Computed properties of K3AgAu2As2 (C2/m)

This crystal was built from K3Au3As2 (R-3m; itself a constructed crystal) by replacing 33.3% of the Au by Ag in an ordered pattern.

Method
HSE06: hybrid DFT (VASP), gave the structure
r2SCAN: meta-GGA DFT (VASP), relaxed for itself
PET-OMat-S: machine-learned potential, relaxed for itself
LAK: meta-GGA DFT (VASP), relaxed for itself

Computing times, on virtual CPUs of a shared AMD EPYC server
Method | k-points | One run
HSE06 (VASP) | 2×2×2 | 5.3 min on 4 CPUs
r2SCAN (VASP) | 5×5×5 | 3.8 min on 4 CPUs
LAK (VASP) | 5×5×5 | 4.6 min on 8 CPUs
sX-LDA (VASP) | 3×3×3 | 15 min on 16 CPUs
PET-OMat-S | n/a | under 1 s on 1 CPU
One run is the wall time to compute the 8-atom cell from scratch, at fixed geometry with those k-points, plus any analysis of its bands, orbitals and charges, which differs between methods. Semilocal runs correct the energies, forces and stresses of HSE06 (VASP) and sX-LDA (VASP) for a coarse k-mesh, and a single run's time leaves them out.

The HSE06 k-mesh is coarse, which can put its gap about 0.1 eV off.

Structure
data_K3AgAu2As2
_symmetry_space_group_name_H-M 'C2/m'
_symmetry_Int_Tables_number 12
_cell_length_a 10.432
_cell_length_b 6.296
_cell_length_c 7.603
_cell_angle_alpha 90
_cell_angle_beta 114.4
_cell_angle_gamma 90
loop_
_atom_site_label
_atom_site_fract_x
_atom_site_fract_y
_atom_site_fract_z
K1 0 0 0
K2 0.4116 0 0.2342
As1 0.7472 0 0.2419
Ag1 0 0 0.5
Au1 0.25 0.25 0.5

Properties
Property | HSE06 | r2SCAN | PET-OMat-S | LAK
Band gap (eV) | 1.57 | 1.06 | n/a | 1.31
Formation energy (eV/atom) | −0.508 | −0.548 | −0.464 | −0.583
Volume per atom (Å³) | 28.43 | 27.63 | 29.14 | 29.38
Bulk modulus (GPa) | 24 | 26 | 20 | n/a
Harmonic-mean electron mass (m_e) | n/a | 0.262 | n/a | n/a
Harmonic-mean hole mass (m_e) | n/a | 0.42 | n/a | 0.54

In HSE06 the gap is direct; the valence edge is mainly Au d and As p. Local-orbital PBEsol+D3 in the program SIESTA disagrees on the harmonic-mean electron mass, giving 0.158 m_e.

Stability
At 0 K, PBEsol in the program VASP finds no imaginary vibration at the zone centre. Its HSE06 energy of mixing from K3Au3As2 and K3Ag3As2 in the R-3m structure is −7 meV/atom.